Relaxed structures: Cmce Ta3I7(001) on I-4 Cu2ZnSnS4(001)

1 cell of Ta3I7(001) on 4 of Cu2ZnSnS4(001), with [1-10] along [010]; the film is strained by +4.6% and +0.9% in the plane and −1.5% along its normal. The learned potential PET-MAD placed the film on the substrate, for up to three pairs of terminations. DFT then relaxed up to 6 Å on each side of the interface, with the rest of the substrate held and the rest of the film rigid, and the same atoms of each slab alone.

The interface (40 Cu, 56 I, 80 S, 20 Sn, 24 Ta and 20 Zn atoms), relaxed in r2SCAN+rVV10:
240
Lattice="0 10.7916 0 -10.7916 0 0 0 0 67.2" pbc="T T F"
Sn -2.011 4.812 6.87
Sn -7.406 10.207 6.87
Cu -0.123 2.827 7.789
Cu -5.519 8.223 7.789
S -1.452 1.192 7.989
S -9.342 4.235 7.988
S -6.848 6.588 7.989
S -3.946 9.631 7.988
S -6.6 1.425 8.071
S -4.053 4.078 8.089
S -1.204 6.821 8.071
S -9.449 9.474 8.089
Zn -2.779 2.567 9.245
Zn -8.119 2.724 9.16
Zn -8.175 7.963 9.245
Zn -2.723 8.12 9.16
Cu -10.753 0.103 9.26
Cu -0.026 5.345 9.322
Cu -5.357 5.498 9.26
Cu -5.422 10.74 9.322
S -6.769 4.155 10.605
S -1.373 9.551 10.605
S -4.024 1.192 10.695
S -9.345 1.289 10.66
S -1.45 4.073 10.675
S -9.42 6.588 10.695
S -3.949 6.685 10.66
S -6.846 9.469 10.675
Sn -10.785 2.693 12.002
Sn -5.405 2.707 11.986
Cu -8.054 5.356 12.038
Cu -2.689 5.389 12.044
Sn -5.389 8.089 12.002
Sn -0.009 8.102 11.986
Cu -8.085 10.785 12.044
Cu -2.658 10.752 12.038
S -6.823 1.305 13.436
S -1.428 1.305 13.436
S -9.364 4.091 13.436
S -3.968 4.091 13.436
S -6.823 6.701 13.436
S -1.428 6.701 13.436
S -9.364 9.486 13.436
S -3.968 9.486 13.436
Zn -5.396 0 14.736
Zn 0 0 14.736
Cu -8.094 2.698 14.736
Cu -2.698 2.698 14.736
Zn -5.396 5.396 14.736
Zn 0 5.396 14.736
Cu -8.094 8.094 14.736
Cu -2.698 8.094 14.736
S -9.486 1.428 16.036
S -4.091 1.428 16.036
S -6.701 3.968 16.036
S -1.305 3.968 16.036
S -9.486 6.823 16.036
S -4.091 6.823 16.036
S -6.701 9.364 16.036
S -1.305 9.364 16.036
Sn -8.094 0 17.428
Sn -2.698 0 17.428
Cu -5.396 2.698 17.428
Cu 0 2.698 17.428
Sn -8.094 5.396 17.428
Sn -2.698 5.396 17.428
Cu -5.396 8.094 17.428
Cu 0 8.094 17.428
S -6.666 1.393 18.82
S -1.27 1.393 18.82
S -9.521 4.003 18.82
S -4.125 4.003 18.82
S -6.666 6.789 18.82
S -1.27 6.789 18.82
S -9.521 9.399 18.82
S -4.125 9.399 18.82
Cu -5.396 0 20.12
Cu 0 0 20.12
Zn -8.094 2.698 20.12
Zn -2.698 2.698 20.12
Cu -5.396 5.396 20.12
Cu 0 5.396 20.12
Zn -8.094 8.094 20.12
Zn -2.698 8.094 20.12
S -9.399 1.27 21.42
S -4.003 1.27 21.42
S -6.789 4.125 21.42
S -1.393 4.125 21.42
S -9.399 6.666 21.42
S -4.003 6.666 21.42
S -6.789 9.521 21.42
S -1.393 9.521 21.42
Cu -8.094 0 22.812
Cu -2.698 0 22.812
Sn -5.396 2.698 22.812
Sn 0 2.698 22.812
Cu -8.094 5.396 22.812
Cu -2.698 5.396 22.812
Sn -5.396 8.094 22.812
Sn 0 8.094 22.812
S -6.823 1.305 24.205
S -1.428 1.305 24.205
S -9.364 4.091 24.205
S -3.968 4.091 24.205
S -6.823 6.701 24.205
S -1.428 6.701 24.205
S -9.364 9.486 24.205
S -3.968 9.486 24.205
Zn -5.396 0 25.505
Zn 0 0 25.505
Cu -8.094 2.698 25.505
Cu -2.698 2.698 25.505
Zn -5.396 5.396 25.505
Zn 0 5.396 25.505
Cu -8.094 8.094 25.505
Cu -2.698 8.094 25.505
S -9.486 1.428 26.805
S -4.091 1.428 26.805
S -6.701 3.968 26.805
S -1.305 3.968 26.805
S -9.486 6.823 26.805
S -4.091 6.823 26.805
S -6.701 9.364 26.805
S -1.305 9.364 26.805
Cu -0.008 2.688 28.095
Cu -5.383 8.11 28.1
Cu -5.432 2.669 28.246
Sn -8.091 5.398 28.175
Cu -10.758 8.121 28.245
Sn -2.701 10.79 28.165
Sn -2.692 5.401 28.28
Sn -8.095 10.787 28.302
S -9.572 3.987 29.446
S -1.208 1.374 29.463
S -6.623 6.82 29.452
S -4.186 9.418 29.478
S -4.184 3.973 29.677
S -1.206 6.824 29.688
S -6.673 1.44 29.751
S -9.51 9.338 29.754
Zn -2.654 2.598 30.791
Zn -2.724 8.205 30.81
Cu -0.066 0.014 30.948
Zn -8.187 2.884 30.947
Cu -10.606 5.435 30.903
Cu -5.541 5.38 30.891
Zn -8.014 7.882 30.978
Cu -5.335 10.757 30.983
S -1.293 3.994 32.071
S -4.132 6.857 32.088
S -3.443 0.764 32.165
S -7.277 4.646 32.151
S -8.867 6.102 32.219
S -1.921 10.026 32.173
S -9.597 1.489 32.251
S -6.656 9.331 32.288
Cu -8.11 0.037 32.624
Cu -2.771 5.375 32.892
Sn -0.891 2.081 33.66
Sn -4.559 8.796 33.651
I -5.351 2.56 35.01
I -8.999 3.721 35.287
I -6.358 6.336 35.314
I -2.575 5.221 35.456
Ta -7.235 2.487 37.074
Ta -5.04 4.557 37.059
Ta -7.8 5.155 37.453
I -5.767 0.329 38.11
I -9.484 1.276 38.221
I -3.058 2.918 38.252
I -3.997 6.793 38.38
I -10.424 5.09 38.499
I -7.785 7.756 38.535
Ta -5.659 2.95 39.299
Ta -8.403 3.509 39.665
Ta -6.202 5.708 39.696
I -2.76 0.056 41.237
I -7.065 1.72 41.391
I -4.432 4.352 41.39
I -0.134 2.819 41.465
I -1.665 7.117 41.544
I -5.522 8.216 41.462
I -9.822 9.75 41.545
I -8.164 5.452 41.695
Ta -0.812 0.299 43.254
Ta -3.005 8.898 43.253
Ta -0.253 8.339 43.647
I -2.403 2.332 44.411
I -5.038 10.488 44.412
I -9.383 1.383 44.571
I -4.09 6.677 44.569
I -0.281 5.728 44.729
I -8.434 8.364 44.729
Ta -2.428 10.513 45.493
Ta -1.87 7.762 45.886
Ta -10.469 9.954 45.886
I -5.32 2.608 47.442
I -1.016 0.944 47.595
I -3.651 9.102 47.595
I -9.048 3.704 47.747
I -2.559 5.241 47.669
I -6.416 6.334 47.747
I -7.954 10.632 47.678
I -10.71 8.003 47.902
Ta -7.269 2.364 49.459
Ta -5.076 4.556 49.459
Ta -7.828 5.115 49.851
I -5.68 0.33 50.619
I -3.043 2.965 50.617
I -9.492 1.28 50.775
I -3.992 6.779 50.774
I -10.439 5.091 50.935
I -7.803 7.725 50.935
Ta -5.654 2.941 51.698
Ta -8.405 3.5 52.091
Ta -6.212 5.692 52.091
I -2.76 0.056 53.647
I -7.065 1.72 53.801
I -4.432 4.352 53.801
I -0.134 2.819 53.875
I -5.522 8.216 53.873
I -1.665 7.117 53.954
I -9.822 9.75 53.955
I -8.164 5.452 54.105
Ta -0.802 0.305 55.663
Ta -3.017 8.901 55.655
Ta -0.256 8.344 56.06
I -2.402 2.322 56.806
I -5.034 10.479 56.823
I -9.389 1.382 57
I -4.077 6.637 57.06
I -8.459 8.341 57.13
I -0.363 5.709 57.224
Ta -2.43 10.519 57.915
Ta -1.846 7.861 58.246
Ta -10.435 9.949 58.345
I -1.033 0.953 60.022
I -3.672 9.011 60.027
I -8.196 10.594 60.139
I -0.007 7.906 60.329

The strained slab of Cmce Ta3I7(001) alone (56 I and 24 Ta atoms), relaxed in r2SCAN+rVV10:
80
Lattice="0 10.7916 0 -10.7916 0 0 0 0 38.4" pbc="T T F"
I -5.461 2.512 6.558
I -2.851 5.183 6.751
I -6.456 6.346 6.843
I -9.114 3.641 6.861
Ta -7.276 2.485 8.645
Ta -5.109 4.545 8.553
Ta -7.89 5.168 8.943
I -5.786 0.322 9.668
I -3.087 2.948 9.723
I -9.502 1.259 9.811
I -4.038 6.766 9.869
I -10.47 5.077 10.051
I -7.827 7.742 10.074
Ta -5.645 2.922 10.843
Ta -8.409 3.515 11.194
Ta -6.235 5.681 11.193
I -2.776 0.058 12.764
I -7.08 1.722 12.918
I -4.448 4.353 12.918
I -0.15 2.821 12.992
I -5.538 8.217 12.99
I -1.681 7.119 13.072
I -9.837 9.752 13.072
I -8.18 5.453 13.223
Ta -0.827 0.301 14.781
Ta -3.02 8.9 14.781
Ta -0.269 8.341 15.175
I -2.418 2.334 15.939
I -5.054 10.49 15.939
I -9.399 1.385 16.099
I -4.106 6.679 16.097
I -0.297 5.73 16.256
I -8.45 8.366 16.256
Ta -2.443 10.515 17.02
Ta -1.885 7.764 17.414
Ta -10.484 9.955 17.414
I -5.335 2.609 18.97
I -1.031 0.945 19.123
I -3.666 9.104 19.123
I -2.575 5.243 19.197
I -7.969 10.634 19.206
I -9.064 3.706 19.275
I -6.432 6.336 19.274
I -10.726 8.005 19.429
Ta -7.285 2.365 20.986
Ta -5.092 4.558 20.986
Ta -7.844 5.117 21.379
I -5.695 0.332 22.146
I -3.059 2.967 22.145
I -9.507 1.282 22.302
I -4.008 6.781 22.302
I -10.454 5.093 22.463
I -7.819 7.727 22.462
Ta -5.669 2.943 23.226
Ta -8.42 3.502 23.619
Ta -6.228 5.694 23.619
I -2.776 0.058 25.175
I -7.08 1.722 25.329
I -4.448 4.353 25.328
I -0.15 2.821 25.402
I -5.538 8.217 25.4
I -1.681 7.119 25.482
I -9.837 9.752 25.483
I -8.18 5.453 25.633
Ta -0.817 0.307 27.19
Ta -3.033 8.902 27.182
Ta -0.272 8.345 27.588
I -2.418 2.323 28.334
I -5.049 10.481 28.35
I -9.405 1.384 28.528
I -4.093 6.639 28.587
I -8.475 8.343 28.658
I -0.379 5.71 28.752
Ta -2.446 10.521 29.443
Ta -1.862 7.862 29.773
Ta -10.451 9.951 29.872
I -1.049 0.955 31.55
I -3.688 9.013 31.554
I -8.212 10.595 31.667
I -0.023 7.908 31.857

The interface (40 Cu, 56 I, 80 S, 20 Sn, 24 Ta and 20 Zn atoms), relaxed in r2SCAN+rVV10:
240
Lattice="0 10.7916 0 -10.7916 0 0 0 0 67.2" pbc="T T F"
Cu -8.123 2.717 6.923
Cu -2.728 8.113 6.923
Zn -5.363 5.356 7.096
Zn -10.758 10.752 7.096
S -4.12 1.39 7.479
S -1.291 3.991 7.484
S -9.515 6.786 7.479
S -6.687 9.386 7.484
S -9.485 1.464 7.879
S -6.708 3.915 7.875
S -4.09 6.86 7.879
S -1.312 9.31 7.875
Sn -2.937 0.2 9.061
Cu -5.159 2.522 9.093
Cu -0.228 2.874 9.096
Sn -2.445 5.202 9.071
Sn -8.333 5.595 9.061
Cu -10.554 7.917 9.093
Cu -5.623 8.27 9.096
Sn -7.841 10.598 9.071
S -6.633 1.398 10.471
S -1.304 1.371 10.467
S -9.545 4.002 10.464
S -4.093 4.032 10.463
S -6.7 6.767 10.467
S -1.238 6.794 10.471
S -9.489 9.428 10.463
S -4.149 9.398 10.464
Zn -8.094 2.699 11.744
Zn -2.698 8.095 11.744
Cu -0.005 0.002 11.756
Zn -2.701 2.701 11.773
Cu -5.401 5.397 11.756
Cu 0.001 5.392 11.788
Zn -8.097 8.097 11.773
Cu -5.395 10.788 11.788
S -9.399 1.27 13.064
S -4.003 1.27 13.064
S -6.789 4.125 13.064
S -1.393 4.125 13.064
S -9.399 6.666 13.064
S -4.003 6.666 13.064
S -6.789 9.521 13.064
S -1.393 9.521 13.064
Cu -8.094 0 14.456
Cu -2.698 0 14.456
Sn -5.396 2.698 14.456
Sn 0 2.698 14.456
Cu -8.094 5.396 14.456
Cu -2.698 5.396 14.456
Sn -5.396 8.094 14.456
Sn 0 8.094 14.456
S -6.823 1.305 15.848
S -1.428 1.305 15.848
S -9.364 4.091 15.848
S -3.968 4.091 15.848
S -6.823 6.701 15.848
S -1.428 6.701 15.848
S -9.364 9.486 15.848
S -3.968 9.486 15.848
Zn -5.396 0 17.148
Zn 0 0 17.148
Cu -8.094 2.698 17.148
Cu -2.698 2.698 17.148
Zn -5.396 5.396 17.148
Zn 0 5.396 17.148
Cu -8.094 8.094 17.148
Cu -2.698 8.094 17.148
S -9.486 1.428 18.448
S -4.091 1.428 18.448
S -6.701 3.968 18.448
S -1.305 3.968 18.448
S -9.486 6.823 18.448
S -4.091 6.823 18.448
S -6.701 9.364 18.448
S -1.305 9.364 18.448
Sn -8.094 0 19.841
Sn -2.698 0 19.841
Cu -5.396 2.698 19.841
Cu 0 2.698 19.841
Sn -8.094 5.396 19.841
Sn -2.698 5.396 19.841
Cu -5.396 8.094 19.841
Cu 0 8.094 19.841
S -6.666 1.393 21.233
S -1.27 1.393 21.233
S -9.521 4.003 21.233
S -4.125 4.003 21.233
S -6.666 6.789 21.233
S -1.27 6.789 21.233
S -9.521 9.399 21.233
S -4.125 9.399 21.233
Cu -5.396 0 22.533
Cu 0 0 22.533
Zn -8.094 2.698 22.533
Zn -2.698 2.698 22.533
Cu -5.396 5.396 22.533
Cu 0 5.396 22.533
Zn -8.094 8.094 22.533
Zn -2.698 8.094 22.533
S -9.399 1.27 23.833
S -4.003 1.27 23.833
S -6.789 4.125 23.833
S -1.393 4.125 23.833
S -9.399 6.666 23.833
S -4.003 6.666 23.833
S -6.789 9.521 23.833
S -1.393 9.521 23.833
Cu -8.094 0 25.225
Cu -2.698 0 25.225
Sn -5.396 2.698 25.225
Sn 0 2.698 25.225
Cu -8.094 5.396 25.225
Cu -2.698 5.396 25.225
Sn -5.396 8.094 25.225
Sn 0 8.094 25.225
S -6.823 1.305 26.617
S -1.428 1.305 26.617
S -9.364 4.091 26.617
S -3.968 4.091 26.617
S -6.823 6.701 26.617
S -1.428 6.701 26.617
S -9.364 9.486 26.617
S -3.968 9.486 26.617
Zn -10.79 0.005 27.917
Cu -8.1 2.694 27.903
Cu -2.707 2.689 27.923
Zn -5.389 5.403 27.922
Zn 0 5.4 27.937
Cu -8.083 8.103 27.929
Cu -2.7 8.092 27.921
Zn -5.399 10.783 27.942
S -4.023 1.357 29.23
S -9.584 1.533 29.192
S -6.608 3.858 29.174
S -1.358 4.007 29.214
S -9.379 6.744 29.247
S -4.159 6.89 29.207
S -1.228 9.298 29.188
S -6.786 9.432 29.274
Sn -8.136 0.225 30.614
Sn -8.037 5.168 30.61
Sn -2.726 5.49 30.599
Cu -10.672 8.034 30.643
Sn -2.636 10.666 30.626
Cu -5.33 2.558 30.69
Cu -0.064 2.831 30.703
Cu -5.442 8.188 30.687
S -1.288 1.354 32.01
S -4.24 4.164 31.957
S -6.616 6.623 32.02
S -1.405 6.946 31.997
Zn -8.182 8.08 32.025
S -9.637 9.643 32.028
S -6.838 1.566 32.128
S -9.341 3.827 32.126
S -3.956 9.263 32.093
Cu -5.345 0.067 32.217
Cu -10.79 5.37 32.172
Zn -3.091 2.441 32.755
I -1.254 4.282 34.981
I -4 1.627 35.09
I -5.097 5.315 35.284
I -2.408 7.942 35.302
Ta -3.294 3.987 36.982
Ta -1.239 6.125 37.07
Ta -3.913 6.731 37.391
I -1.71 1.923 38.109
I -9.863 4.623 38.075
I -10.789 8.342 38.233
I -5.516 2.859 38.271
I -6.49 6.653 38.511
I -3.825 9.311 38.5
Ta -1.673 4.486 39.262
Ta -4.426 5.059 39.626
Ta -2.246 7.248 39.633
I -9.582 1.599 41.189
I -3.086 3.27 41.343
I -0.455 5.903 41.343
I -6.95 4.36 41.414
I -1.553 9.764 41.417
I -5.852 0.503 41.496
I -8.485 8.66 41.497
I -4.186 7.002 41.647
Ta -7.633 1.843 43.205
Ta -9.825 10.442 43.206
Ta -7.073 9.883 43.599
I -1.067 1.241 44.364
I -9.223 3.877 44.364
I -5.412 2.928 44.522
I -0.118 8.221 44.524
I -7.099 7.273 44.681
I -4.462 9.911 44.681
Ta -9.247 1.266 45.445
Ta -6.497 0.708 45.839
Ta -8.688 9.307 45.839
I -1.342 4.158 47.394
I -7.837 2.489 47.548
I -10.47 10.646 47.547
I -3.976 1.397 47.621
I -9.366 6.792 47.63
I -5.068 5.255 47.699
I -2.439 7.887 47.699
I -6.738 9.549 47.854
Ta -3.291 3.914 49.411
Ta -1.098 6.108 49.411
Ta -3.85 6.666 49.804
I -1.7 1.881 50.569
I -9.856 4.518 50.571
I -5.514 2.831 50.727
I -0.014 8.33 50.727
I -6.46 6.642 50.887
I -3.826 9.277 50.888
Ta -1.676 4.492 51.65
Ta -4.427 5.05 52.044
Ta -2.234 7.243 52.044
I -9.582 1.599 53.599
I -3.086 3.27 53.753
I -6.95 4.36 53.825
I -0.455 5.903 53.753
I -1.553 9.764 53.827
I -5.852 0.503 53.907
I -8.485 8.66 53.908
I -4.186 7.002 54.058
Ta -7.635 1.855 55.607
Ta -9.831 10.432 55.615
Ta -7.078 9.886 56.012
I -1.056 1.241 56.758
I -9.214 3.872 56.775
I -5.372 2.915 57.012
I -0.117 8.228 56.953
I -7.075 7.298 57.082
I -4.443 9.993 57.176
Ta -9.254 1.269 57.868
Ta -6.595 0.684 58.198
Ta -8.684 9.273 58.297
I -7.745 2.511 59.979
I -10.479 10.663 59.974
I -9.328 7.034 60.091
I -6.64 9.637 60.282
